Relaxed structures from a DFT study of these cases:
- B2H6 adsorbed on amorphous SiO2 with 4.1 OH per nm²
- the reaction O-H* + B2H6 → O-BH2* + BH3* + H2 (with further changes of bonds) on amorphous SiO2 with 4.1 OH per nm²

They can include metastable forms and reference structures, such as a clean host or a free molecule. Learned potentials proposed many of the starting structures, and made any amorphous part.

A slab (B2H18O60Si29), relaxed in r2SCAN+rVV10 with the first 34 atoms held:
109
Lattice="12.0481 0 0 -0.1842 12.0409 0 0 0 30" pbc="T T F"
H 6.495 8.504 6
H 1.397 2.37 6.221
H 5.891 4.253 6.189
H 11.44 11.547 6.236
O 0.269 11.59 6.618
O 0.771 2.226 6.933
O 8.161 3.645 7.092
H 10.634 4.226 7.212
Si 6.606 3.958 7.436
Si 6.571 8.685 7.449
Si 0.771 0.764 7.654
O 7.192 10.182 7.744
H 2.94 4.14 7.884
Si 9.444 3.98 8.027
O 5.941 2.668 8.148
O 7.549 7.546 8.092
O 5.076 8.57 8.086
O 2.237 0.405 8.21
O 6.488 5.182 8.481
O 9.145 0.083 8.704
O 11.695 0.874 8.784
O 9.067 5.368 8.81
O 3.884 10.753 8.875
O 9.703 2.679 8.951
Si 7.654 6.183 8.968
Si 7.948 10.878 9
Si 3.326 0.06 9.346
Si 10.2 1.178 9.301
Si 4.285 9.267 9.312
O 8.806 9.659 9.647
O 2.968 8.441 9.835
O 6.863 11.426 10.101
O 5.329 9.28 10.562
O 2.308 11.819 10.685
Si 3.018 4.293 9.328
O 3.005 5.889 9.462
O 4.469 1.166 9.661
Si 5.368 2.515 9.671
O 4.388 3.749 9.988
O 1.812 3.577 10.144
O 7.321 6.418 10.536
Si 2.849 7.02 10.573
O 6.53 2.62 10.811
O 10.352 1.095 10.902
Si 9.196 9.471 11.215
O 1.404 6.786 11.28
O 11.729 3.279 11.537
O 10.682 9.994 11.503
O 4.134 7.027 11.575
Si 1.296 3.307 11.656
O 9.001 7.958 11.713
Si 7.107 11.49 11.705
O 9.042 3.18 11.776
Si 10.453 2.365 11.911
Si 4.961 8.399 11.91
O 7.968 0.86 12.038
Si 7.61 2.433 12.012
Si 7.656 7.08 11.966
Si 2.01 0.277 12.142
O 8.178 10.359 12.103
O 1.943 1.915 12.225
O 0.335 11.778 12.376
O 6.407 7.994 12.49
O 1.697 4.568 12.63
Si 1.184 6.118 12.747
O 5.864 11.322 12.725
O 3.968 9.256 12.848
Si 11.423 10.572 12.816
O 7.945 6.046 13.167
O 2.768 11.621 13.266
O 10.738 1.835 13.401
O 11.727 6.125 13.367
O 0.222 9.312 13.373
O 7.132 2.758 13.523
O 1.971 7.178 13.709
O 10.362 11.226 13.881
Si 3.374 10.276 13.956
Si 1.177 8.452 14.369
Si 5.959 11.272 14.377
Si 10.314 0.708 14.472
H 8.016 10.395 14.47
H 4.152 3.122 14.685
Si 8.252 6.447 14.727
O 8.762 0.961 14.822
H 2.115 3.026 14.798
O 9.716 7.175 14.751
O 7.14 10.253 14.849
Si 7.386 1.856 14.879
Si 11.208 6.595 14.856
O 2.284 9.501 14.883
O 4.578 10.673 14.938
O 6.243 0.719 14.954
H 7.034 8.318 15.135
B 3.27 2.665 15.336
O 7.124 7.383 15.373
O 0.165 7.752 15.432
H 3.216 1.515 15.623
H 2.05 4.892 15.599
O 8.369 5.091 15.618
O 11.286 0.95 15.742
B 2.002 3.734 15.884
H 9.274 4.92 15.93
O 11.112 5.325 15.869
H 7.54 3.701 16.071
H 11.891 4.795 16.074
O 7.283 2.764 16.185
H 3.128 3.389 16.444
H 11.209 0.382 16.51
H 1.097 3.293 16.528

A slab (B2H18O60Si29), relaxed in r2SCAN+rVV10 with the first 34 atoms held:
109
Lattice="12.0481 0 0 -0.1842 12.0409 0 0 0 30" pbc="T T F"
H 6.495 8.504 6
H 1.397 2.37 6.221
H 5.891 4.253 6.189
H 11.44 11.547 6.236
O 0.269 11.59 6.618
O 0.771 2.226 6.933
O 8.161 3.645 7.092
H 10.634 4.226 7.212
Si 6.606 3.958 7.436
Si 6.571 8.685 7.449
Si 0.771 0.764 7.654
O 7.192 10.182 7.744
H 2.94 4.14 7.884
Si 9.444 3.98 8.027
O 5.941 2.668 8.148
O 7.549 7.546 8.092
O 5.076 8.57 8.086
O 2.237 0.405 8.21
O 6.488 5.182 8.481
O 9.145 0.083 8.704
O 11.695 0.874 8.784
O 9.067 5.368 8.81
O 3.884 10.753 8.875
O 9.703 2.679 8.951
Si 7.654 6.183 8.968
Si 7.948 10.878 9
Si 3.326 0.06 9.346
Si 10.2 1.178 9.301
Si 4.285 9.267 9.312
O 8.806 9.659 9.647
O 2.968 8.441 9.835
O 6.863 11.426 10.101
O 5.329 9.28 10.562
O 2.308 11.819 10.685
Si 3.017 4.293 9.33
O 3.005 5.889 9.464
O 4.47 1.166 9.661
Si 5.368 2.514 9.67
O 4.387 3.748 9.989
O 1.811 3.581 10.151
O 7.319 6.417 10.535
Si 2.849 7.021 10.575
O 6.531 2.618 10.81
O 10.349 1.092 10.902
Si 9.198 9.469 11.213
O 1.407 6.787 11.286
O 11.728 3.274 11.546
O 10.687 9.986 11.495
O 4.134 7.029 11.577
Si 1.295 3.308 11.663
O 9 7.956 11.712
Si 7.109 11.488 11.705
O 9.043 3.176 11.781
Si 10.452 2.358 11.917
Si 4.961 8.401 11.911
O 7.965 0.859 12.046
Si 7.609 2.433 12.014
Si 7.654 7.081 11.965
Si 2.011 0.276 12.142
O 8.182 10.359 12.101
O 1.941 1.913 12.228
O 0.337 11.776 12.372
O 6.407 7.997 12.49
O 1.691 4.567 12.64
O 5.867 11.317 12.726
Si 1.181 6.119 12.754
O 3.968 9.258 12.849
Si 11.427 10.566 12.809
O 7.938 6.047 13.168
O 2.771 11.623 13.265
O 10.735 1.822 13.406
O 11.721 6.134 13.367
O 0.231 9.309 13.364
O 7.126 2.764 13.522
O 1.97 7.173 13.72
O 10.359 11.219 13.863
Si 3.376 10.279 13.958
Si 1.179 8.456 14.372
Si 5.963 11.273 14.378
Si 10.313 0.683 14.476
H 8.028 10.401 14.499
H 3.888 2.739 14.694
Si 8.242 6.46 14.724
O 9.707 7.185 14.744
O 8.774 0.994 14.842
Si 7.385 1.866 14.879
H 1.855 2.782 14.922
Si 11.2 6.613 14.852
O 2.289 9.502 14.884
O 7.143 10.255 14.854
O 4.582 10.676 14.938
O 6.251 0.721 14.951
H 7.035 8.336 15.14
B 3.021 2.381 15.421
O 7.115 7.397 15.366
O 0.16 7.762 15.432
H 1.936 4.691 15.614
O 8.36 5.106 15.622
O 11.277 0.737 15.772
H 2.914 1.26 15.795
O 11.112 5.343 15.872
B 1.85 3.554 15.968
H 9.259 4.951 15.956
H 7.521 3.717 16.065
H 11.923 4.897 16.139
O 7.273 2.779 16.183
H 11.167 1.444 16.408
H 2.988 3.189 16.481
H 0.967 3.21 16.697

A slab (B2H18O60Si29), relaxed in r2SCAN+rVV10 with the first 34 atoms held:
109
Lattice="12.0481 0 0 -0.1842 12.0409 0 0 0 30" pbc="T T F"
H 6.495 8.504 6
H 1.397 2.37 6.221
H 5.891 4.253 6.189
H 11.44 11.547 6.236
O 0.269 11.59 6.618
O 0.771 2.226 6.933
O 8.161 3.645 7.092
H 10.634 4.226 7.212
Si 6.606 3.958 7.436
Si 6.571 8.685 7.449
Si 0.771 0.764 7.654
O 7.192 10.182 7.744
H 2.94 4.14 7.884
Si 9.444 3.98 8.027
O 5.941 2.668 8.148
O 7.549 7.546 8.092
O 5.076 8.57 8.086
O 2.237 0.405 8.21
O 6.488 5.182 8.481
O 9.145 0.083 8.704
O 11.695 0.874 8.784
O 9.067 5.368 8.81
O 3.884 10.753 8.875
O 9.703 2.679 8.951
Si 7.654 6.183 8.968
Si 7.948 10.878 9
Si 3.326 0.06 9.346
Si 10.2 1.178 9.301
Si 4.285 9.267 9.312
O 8.806 9.659 9.647
O 2.968 8.441 9.835
O 6.863 11.426 10.101
O 5.329 9.28 10.562
O 2.308 11.819 10.685
Si 3.017 4.294 9.328
O 3.015 5.89 9.456
O 4.471 1.164 9.661
Si 5.368 2.514 9.671
O 4.385 3.746 9.99
O 1.807 3.588 10.149
O 7.322 6.418 10.536
Si 2.854 7.018 10.569
O 6.529 2.625 10.812
O 10.353 1.095 10.902
Si 9.197 9.472 11.215
O 1.409 6.779 11.271
O 11.73 3.275 11.549
O 10.684 9.994 11.497
O 4.136 7.026 11.574
Si 1.296 3.306 11.661
O 9.002 7.958 11.713
Si 7.108 11.49 11.705
O 9.044 3.179 11.783
Si 10.453 2.36 11.917
Si 4.962 8.4 11.91
O 7.967 0.861 12.031
Si 7.609 2.433 12.013
Si 7.657 7.081 11.966
Si 2.012 0.278 12.143
O 8.18 10.361 12.103
O 1.953 1.916 12.222
O 0.335 11.782 12.371
O 6.408 7.996 12.489
O 1.699 4.567 12.638
Si 1.182 6.12 12.74
O 5.866 11.325 12.728
O 3.967 9.254 12.848
Si 11.43 10.569 12.809
O 7.941 6.048 13.168
O 11.719 6.134 13.342
O 2.766 11.618 13.265
O 10.734 1.825 13.407
O 0.235 9.31 13.356
O 7.129 2.752 13.525
O 1.97 7.172 13.706
O 10.371 11.213 13.879
Si 3.371 10.272 13.957
Si 1.175 8.448 14.364
Si 5.954 11.275 14.381
Si 10.308 0.691 14.47
H 8.013 10.404 14.486
H 2.766 3.271 14.652
Si 8.242 6.456 14.728
O 9.707 7.186 14.748
O 8.749 0.922 14.799
Si 11.196 6.596 14.833
Si 7.392 1.845 14.877
O 2.282 9.495 14.883
O 7.134 10.255 14.855
O 4.574 10.673 14.938
O 6.233 0.723 14.958
H 7.027 8.329 15.134
O 7.113 7.393 15.368
O 0.153 7.749 15.416
H 0.908 3.2 15.466
H 3.203 1.488 15.556
B 1.984 3.706 15.597
O 8.36 5.104 15.626
B 3.379 2.658 15.652
H 2.112 4.888 15.694
O 11.256 0.935 15.759
H 4.457 3.135 15.78
H 11.829 4.664 15.825
O 11.108 5.306 15.823
H 9.273 4.924 15.91
H 7.565 3.694 16.068
O 7.342 2.749 16.187
H 11.14 0.386 16.535
H 2.592 3.137 16.604

A slab (B2H18O60Si29), relaxed in r2SCAN+rVV10 with the first 34 atoms held:
109
Lattice="12.0481 0 0 -0.1842 12.0409 0 0 0 30" pbc="T T F"
H 6.495 8.504 6
H 1.397 2.37 6.221
H 5.891 4.253 6.189
H 11.44 11.547 6.236
O 0.269 11.59 6.618
O 0.771 2.226 6.933
O 8.161 3.645 7.092
H 10.634 4.226 7.212
Si 6.606 3.958 7.436
Si 6.571 8.685 7.449
Si 0.771 0.764 7.654
O 7.192 10.182 7.744
H 2.94 4.14 7.884
Si 9.444 3.98 8.027
O 5.941 2.668 8.148
O 7.549 7.546 8.092
O 5.076 8.57 8.086
O 2.237 0.405 8.21
O 6.488 5.182 8.481
O 9.145 0.083 8.704
O 11.695 0.874 8.784
O 9.067 5.368 8.81
O 3.884 10.753 8.875
O 9.703 2.679 8.951
Si 7.654 6.183 8.968
Si 7.948 10.878 9
Si 3.326 0.06 9.346
Si 10.2 1.178 9.301
Si 4.285 9.267 9.312
O 8.806 9.659 9.647
O 2.968 8.441 9.835
O 6.863 11.426 10.101
O 5.329 9.28 10.562
O 2.308 11.819 10.685
Si 3.019 4.295 9.329
O 3.021 5.891 9.454
O 4.471 1.164 9.66
Si 5.368 2.513 9.67
O 4.386 3.745 9.99
O 1.809 3.593 10.153
O 7.322 6.419 10.536
Si 2.855 7.018 10.568
O 6.534 2.619 10.806
O 10.351 1.093 10.903
Si 9.2 9.47 11.213
O 1.409 6.771 11.268
O 10.69 9.988 11.49
O 11.73 3.273 11.552
O 4.136 7.028 11.576
Si 1.297 3.308 11.664
O 9.002 7.958 11.714
Si 7.11 11.489 11.705
O 9.045 3.177 11.782
Si 10.453 2.358 11.92
Si 4.962 8.401 11.911
O 7.964 0.861 12.045
Si 7.609 2.435 12.011
Si 7.656 7.082 11.966
Si 2.013 0.278 12.143
O 8.184 10.361 12.1
O 1.946 1.915 12.225
O 0.339 11.777 12.376
O 6.408 7.996 12.49
O 1.694 4.566 12.646
Si 1.186 6.121 12.742
O 5.867 11.316 12.725
O 3.968 9.259 12.846
Si 11.423 10.57 12.806
O 7.944 6.049 13.17
O 2.774 11.628 13.268
O 10.73 1.822 13.411
O 11.726 6.132 13.355
O 0.219 9.312 13.371
O 7.12 2.769 13.517
O 1.971 7.188 13.696
O 10.345 11.219 13.851
Si 3.377 10.279 13.956
Si 1.178 8.458 14.366
Si 5.96 11.277 14.377
Si 10.297 0.678 14.474
H 8.031 10.42 14.51
Si 8.251 6.457 14.727
O 8.756 0.987 14.831
Si 11.215 6.599 14.847
O 9.721 7.17 14.753
O 6.231 0.731 14.942
Si 7.373 1.869 14.874
H 3.627 3.743 14.931
O 2.286 9.504 14.879
O 7.145 10.268 14.86
O 4.582 10.673 14.937
H 1.718 3.075 15.071
H 7.046 8.337 15.141
O 7.13 7.399 15.371
O 0.174 7.746 15.428
B 2.608 3.953 15.501
H 2.137 5.047 15.554
O 8.361 5.101 15.623
O 11.249 0.713 15.777
O 11.137 5.316 15.854
H 9.259 4.935 15.951
H 7.516 3.717 16.064
H 11.944 4.855 16.103
O 7.27 2.778 16.18
B 1.725 2.692 16.327
H 11.148 1.409 16.428
H 2.089 1.564 16.36
H 2.715 3.454 16.719
H 0.717 3.03 16.875

A slab (B2H18O60Si29), relaxed in r2SCAN+rVV10 with the first 34 atoms held:
109
Lattice="12.0481 0 0 -0.1842 12.0409 0 0 0 30" pbc="T T F"
H 6.495 8.504 6
H 1.397 2.37 6.221
H 5.891 4.253 6.189
H 11.44 11.547 6.236
O 0.269 11.59 6.618
O 0.771 2.226 6.933
O 8.161 3.645 7.092
H 10.634 4.226 7.212
Si 6.606 3.958 7.436
Si 6.571 8.685 7.449
Si 0.771 0.764 7.654
O 7.192 10.182 7.744
H 2.94 4.14 7.884
Si 9.444 3.98 8.027
O 5.941 2.668 8.148
O 7.549 7.546 8.092
O 5.076 8.57 8.086
O 2.237 0.405 8.21
O 6.488 5.182 8.481
O 9.145 0.083 8.704
O 11.695 0.874 8.784
O 9.067 5.368 8.81
O 3.884 10.753 8.875
O 9.703 2.679 8.951
Si 7.654 6.183 8.968
Si 7.948 10.878 9
Si 3.326 0.06 9.346
Si 10.2 1.178 9.301
Si 4.285 9.267 9.312
O 8.806 9.659 9.647
O 2.968 8.441 9.835
O 6.863 11.426 10.101
O 5.329 9.28 10.562
O 2.308 11.819 10.685
Si 3.018 4.293 9.329
O 3.003 5.889 9.464
O 4.469 1.166 9.66
Si 5.367 2.515 9.671
O 4.388 3.75 9.987
O 1.812 3.576 10.145
O 7.321 6.418 10.536
Si 2.847 7.021 10.574
O 6.529 2.618 10.812
O 10.353 1.096 10.902
Si 9.195 9.47 11.215
O 1.404 6.789 11.284
O 11.728 3.285 11.537
O 10.681 9.993 11.504
O 4.133 7.029 11.576
Si 1.296 3.309 11.658
O 8.999 7.957 11.713
Si 7.107 11.491 11.705
O 9.041 3.181 11.775
Si 10.453 2.369 11.909
Si 4.96 8.401 11.911
O 7.969 0.86 12.04
Si 7.61 2.433 12.013
Si 7.655 7.079 11.966
Si 2.008 0.277 12.141
O 8.177 10.359 12.103
O 1.936 1.912 12.222
O 0.335 11.774 12.376
O 6.406 7.994 12.491
O 1.699 4.569 12.63
O 5.864 11.324 12.725
Si 1.185 6.118 12.751
O 3.967 9.26 12.847
Si 11.422 10.57 12.818
O 7.943 6.046 13.168
O 2.766 11.625 13.268
O 10.739 1.836 13.398
O 11.728 6.125 13.371
O 0.219 9.309 13.376
O 7.134 2.757 13.524
O 1.972 7.177 13.713
O 10.361 11.227 13.882
Si 3.374 10.28 13.957
Si 1.177 8.453 14.371
Si 5.96 11.272 14.377
Si 10.318 0.71 14.47
H 3.871 2.819 14.539
H 8.014 10.385 14.456
Si 8.252 6.448 14.727
O 9.716 7.176 14.75
O 8.769 0.968 14.831
O 7.142 10.252 14.846
Si 7.389 1.858 14.881
Si 11.209 6.598 14.859
O 2.282 9.505 14.882
O 4.578 10.676 14.938
O 6.249 0.718 14.955
H 1.873 2.731 15
H 7.035 8.319 15.137
B 3.114 2.451 15.377
O 7.125 7.384 15.373
O 0.167 7.753 15.435
H 1.928 4.697 15.527
O 8.371 5.091 15.618
O 11.305 0.954 15.731
H 3.13 1.35 15.819
H 9.274 4.924 15.935
O 11.112 5.331 15.877
B 1.934 3.591 15.978
H 7.537 3.703 16.071
H 11.901 4.83 16.112
O 7.273 2.768 16.185
H 3.138 3.312 16.389
H 11.244 0.382 16.497
H 1.15 3.264 16.815

A slab (B2H18O60Si29), relaxed in r2SCAN+rVV10 with the first 34 atoms held:
109
Lattice="12.0481 0 0 -0.1842 12.0409 0 0 0 30" pbc="T T F"
H 6.495 8.504 6
H 1.397 2.37 6.221
H 5.891 4.253 6.189
H 11.44 11.547 6.236
O 0.269 11.59 6.618
O 0.771 2.226 6.933
O 8.161 3.645 7.092
H 10.634 4.226 7.212
Si 6.606 3.958 7.436
Si 6.571 8.685 7.449
Si 0.771 0.764 7.654
O 7.192 10.182 7.744
H 2.94 4.14 7.884
Si 9.444 3.98 8.027
O 5.941 2.668 8.148
O 7.549 7.546 8.092
O 5.076 8.57 8.086
O 2.237 0.405 8.21
O 6.488 5.182 8.481
O 9.145 0.083 8.704
O 11.695 0.874 8.784
O 9.067 5.368 8.81
O 3.884 10.753 8.875
O 9.703 2.679 8.951
Si 7.654 6.183 8.968
Si 7.948 10.878 9
Si 3.326 0.06 9.346
Si 10.2 1.178 9.301
Si 4.285 9.267 9.312
O 8.806 9.659 9.647
O 2.968 8.441 9.835
O 6.863 11.426 10.101
O 5.329 9.28 10.562
O 2.308 11.819 10.685
Si 3.018 4.294 9.329
O 3.015 5.89 9.458
O 4.471 1.164 9.661
Si 5.368 2.514 9.67
O 4.385 3.745 9.99
O 1.807 3.589 10.151
O 7.321 6.418 10.536
Si 2.853 7.019 10.571
O 6.531 2.621 10.809
O 10.348 1.09 10.902
Si 9.2 9.47 11.213
O 1.409 6.778 11.275
O 11.728 3.267 11.55
O 10.69 9.988 11.491
O 4.136 7.028 11.576
Si 1.294 3.306 11.662
O 9.003 7.957 11.713
Si 7.109 11.488 11.705
O 9.044 3.175 11.784
Si 10.451 2.353 11.921
Si 4.962 8.401 11.911
O 7.962 0.86 12.044
Si 7.607 2.434 12.013
Si 7.656 7.082 11.965
Si 2.014 0.278 12.143
O 8.186 10.362 12.101
O 1.952 1.917 12.226
O 0.337 11.781 12.37
O 6.409 7.998 12.489
O 1.687 4.566 12.644
Si 1.18 6.122 12.744
O 5.868 11.316 12.728
O 3.968 9.256 12.848
Si 11.432 10.567 12.803
O 7.939 6.05 13.169
O 2.77 11.622 13.267
O 10.731 1.815 13.41
O 11.718 6.138 13.35
O 0.238 9.311 13.356
O 7.122 2.764 13.521
O 1.97 7.173 13.71
O 10.365 11.213 13.861
Si 3.376 10.276 13.958
Si 1.179 8.454 14.367
Si 5.961 11.273 14.38
Si 10.305 0.674 14.476
H 8.031 10.418 14.527
H 2.451 3.194 14.694
Si 8.241 6.464 14.727
O 9.707 7.185 14.749
O 8.76 0.971 14.825
Si 11.199 6.608 14.84
O 6.241 0.724 14.95
Si 7.382 1.861 14.875
O 2.289 9.498 14.883
O 7.141 10.258 14.862
O 4.58 10.675 14.938
H 7.038 8.345 15.139
H 4.428 3.259 15.183
O 7.115 7.405 15.365
O 0.158 7.757 15.421
B 3.411 2.725 15.479
H 3.303 1.547 15.561
O 8.354 5.111 15.627
H 2.086 4.903 15.725
O 11.242 0.729 15.791
B 2.01 3.714 15.798
O 11.117 5.324 15.843
H 9.26 4.943 15.935
H 11.909 4.793 15.987
H 0.98 3.176 16.083
H 7.532 3.712 16.064
O 7.301 2.769 16.184
H 11.062 1.387 16.463
H 2.942 3.278 16.595

A slab (B2H16O60Si29), relaxed in r2SCAN+rVV10 with the first 34 atoms held:
107
Lattice="12.0481 0 0 -0.1842 12.0409 0 0 0 30" pbc="T T F"
H 6.495 8.504 6
H 1.397 2.37 6.221
H 5.891 4.253 6.189
H 11.44 11.547 6.236
O 0.269 11.59 6.618
O 0.771 2.226 6.933
O 8.161 3.645 7.092
H 10.634 4.226 7.212
Si 6.606 3.958 7.436
Si 6.571 8.685 7.449
Si 0.771 0.764 7.654
O 7.192 10.182 7.744
H 2.94 4.14 7.884
Si 9.444 3.98 8.027
O 5.941 2.668 8.148
O 7.549 7.546 8.092
O 5.076 8.57 8.086
O 2.237 0.405 8.21
O 6.488 5.182 8.481
O 9.145 0.083 8.704
O 11.695 0.874 8.784
O 9.067 5.368 8.81
O 3.884 10.753 8.875
O 9.703 2.679 8.951
Si 7.654 6.183 8.968
Si 7.948 10.878 9
Si 3.326 0.06 9.346
Si 10.2 1.178 9.301
Si 4.285 9.267 9.312
O 8.806 9.659 9.647
O 2.968 8.441 9.835
O 6.863 11.426 10.101
O 5.329 9.28 10.562
O 2.308 11.819 10.685
Si 3.046 4.326 9.321
O 3.126 5.923 9.402
O 4.473 1.159 9.657
Si 5.37 2.506 9.668
O 4.38 3.729 9.996
O 1.807 3.726 10.188
O 7.332 6.424 10.537
Si 2.899 7.006 10.55
O 6.532 2.62 10.801
O 10.364 1.116 10.902
O 1.458 6.646 11.222
Si 9.197 9.487 11.219
O 11.73 3.307 11.55
O 10.673 10.038 11.515
O 4.151 7.035 11.585
O 9.034 3.205 11.748
Si 1.29 3.306 11.654
O 9.016 7.97 11.709
Si 7.108 11.504 11.707
Si 10.44 2.392 11.904
Si 4.974 8.413 11.921
O 7.976 0.876 12.032
Si 7.608 2.448 12.006
Si 7.671 7.09 11.967
Si 2.015 0.284 12.139
O 8.174 10.37 12.103
O 1.964 1.924 12.156
O 0.328 11.823 12.378
O 6.423 8.008 12.487
O 1.695 4.546 12.743
Si 1.187 6.164 12.744
O 5.865 11.347 12.726
Si 11.405 10.629 12.831
O 3.984 9.272 12.855
O 7.962 6.063 13.17
O 11.72 6.174 13.304
O 2.775 11.634 13.256
O 10.697 1.876 13.4
O 0.19 9.374 13.406
O 7.126 2.791 13.506
O 1.967 7.284 13.615
O 10.348 11.29 13.893
Si 3.382 10.294 13.961
H 2.897 3.48 14.428
B 1.832 4.014 14.38
Si 1.163 8.501 14.367
Si 5.955 11.314 14.383
Si 10.267 0.761 14.48
H 0.867 3.298 14.525
H 8.036 10.489 14.562
Si 8.261 6.477 14.732
O 9.729 7.202 14.748
O 8.727 1.013 14.838
Si 11.212 6.597 14.821
O 6.209 0.77 14.935
Si 7.349 1.91 14.882
O 2.287 9.526 14.883
O 7.141 10.309 14.868
O 4.581 10.698 14.94
H 1.769 5.063 14.974
H 7.061 8.363 15.143
O 7.134 7.422 15.36
O 0.184 7.735 15.407
H 0.818 11.99 15.369
O 8.371 5.127 15.63
H 11.853 4.641 15.687
O 11.158 0.999 15.818
O 11.129 5.277 15.765
H 9.282 4.927 15.907
B 0.387 0.663 16.116
H 7.506 3.755 16.085
O 7.233 2.821 16.178
H 0.863 1.083 17.126

A slab (B2H16O60Si29), relaxed in r2SCAN+rVV10 with the first 34 atoms held:
107
Lattice="12.0481 0 0 -0.1842 12.0409 0 0 0 30" pbc="T T F"
H 6.495 8.504 6
H 1.397 2.37 6.221
H 5.891 4.253 6.189
H 11.44 11.547 6.236
O 0.269 11.59 6.618
O 0.771 2.226 6.933
O 8.161 3.645 7.092
H 10.634 4.226 7.212
Si 6.606 3.958 7.436
Si 6.571 8.685 7.449
Si 0.771 0.764 7.654
O 7.192 10.182 7.744
H 2.94 4.14 7.884
Si 9.444 3.98 8.027
O 5.941 2.668 8.148
O 7.549 7.546 8.092
O 5.076 8.57 8.086
O 2.237 0.405 8.21
O 6.488 5.182 8.481
O 9.145 0.083 8.704
O 11.695 0.874 8.784
O 9.067 5.368 8.81
O 3.884 10.753 8.875
O 9.703 2.679 8.951
Si 7.654 6.183 8.968
Si 7.948 10.878 9
Si 3.326 0.06 9.346
Si 10.2 1.178 9.301
Si 4.285 9.267 9.312
O 8.806 9.659 9.647
O 2.968 8.441 9.835
O 6.863 11.426 10.101
O 5.329 9.28 10.562
O 2.308 11.819 10.685
Si 3.016 4.3 9.331
O 3.013 5.895 9.466
O 4.47 1.165 9.661
Si 5.365 2.516 9.67
O 4.385 3.749 9.986
O 1.808 3.601 10.161
O 7.32 6.419 10.534
Si 2.854 7.023 10.58
O 6.524 2.622 10.817
O 10.351 1.096 10.902
Si 9.206 9.475 11.211
O 1.41 6.787 11.288
O 11.726 3.282 11.546
O 10.695 9.995 11.487
O 4.137 7.034 11.584
Si 1.295 3.317 11.672
O 9.009 7.96 11.709
Si 7.116 11.488 11.705
O 9.039 3.185 11.769
Si 10.448 2.37 11.904
Si 4.955 8.41 11.919
O 7.968 0.863 12.035
Si 7.608 2.435 12.012
Si 7.651 7.1 11.952
Si 2.017 0.286 12.143
O 8.198 10.369 12.101
O 1.944 1.92 12.219
O 0.34 11.787 12.374
O 6.419 8.027 12.476
O 1.673 4.573 12.659
O 5.882 11.313 12.735
Si 1.172 6.126 12.755
O 3.943 9.29 12.813
Si 11.443 10.565 12.799
O 7.929 6.065 13.162
O 0.24 9.305 13.346
O 2.766 11.64 13.28
O 10.716 1.831 13.398
O 11.7 6.15 13.353
O 7.154 2.753 13.533
O 1.955 7.169 13.732
O 10.384 11.212 13.874
Si 3.368 10.28 13.956
Si 10.308 0.681 14.447
Si 1.175 8.457 14.375
Si 5.957 11.272 14.386
H 8.046 10.5 14.621
Si 8.23 6.473 14.704
O 9.677 7.221 14.747
O 8.766 0.914 14.825
Si 11.176 6.63 14.835
H 4.901 7.64 14.804
Si 7.408 1.847 14.883
H 5.749 5.813 14.932
O 2.275 9.513 14.882
O 7.148 10.251 14.872
O 4.578 10.673 14.932
O 6.255 0.719 14.959
H 7.148 8.524 15.129
O 7.134 7.552 15.299
B 5.604 6.903 15.446
O 0.127 7.779 15.42
H 0.216 2.769 15.644
O 8.297 5.186 15.678
O 11.231 0.825 15.781
O 11.06 5.352 15.841
H 11.748 4.679 15.871
H 9.198 5.02 16.007
H 7.482 3.714 16.075
O 7.38 2.752 16.191
B 0.012 1.761 16.281
H 5.386 6.876 16.625
H 0.532 1.568 17.336
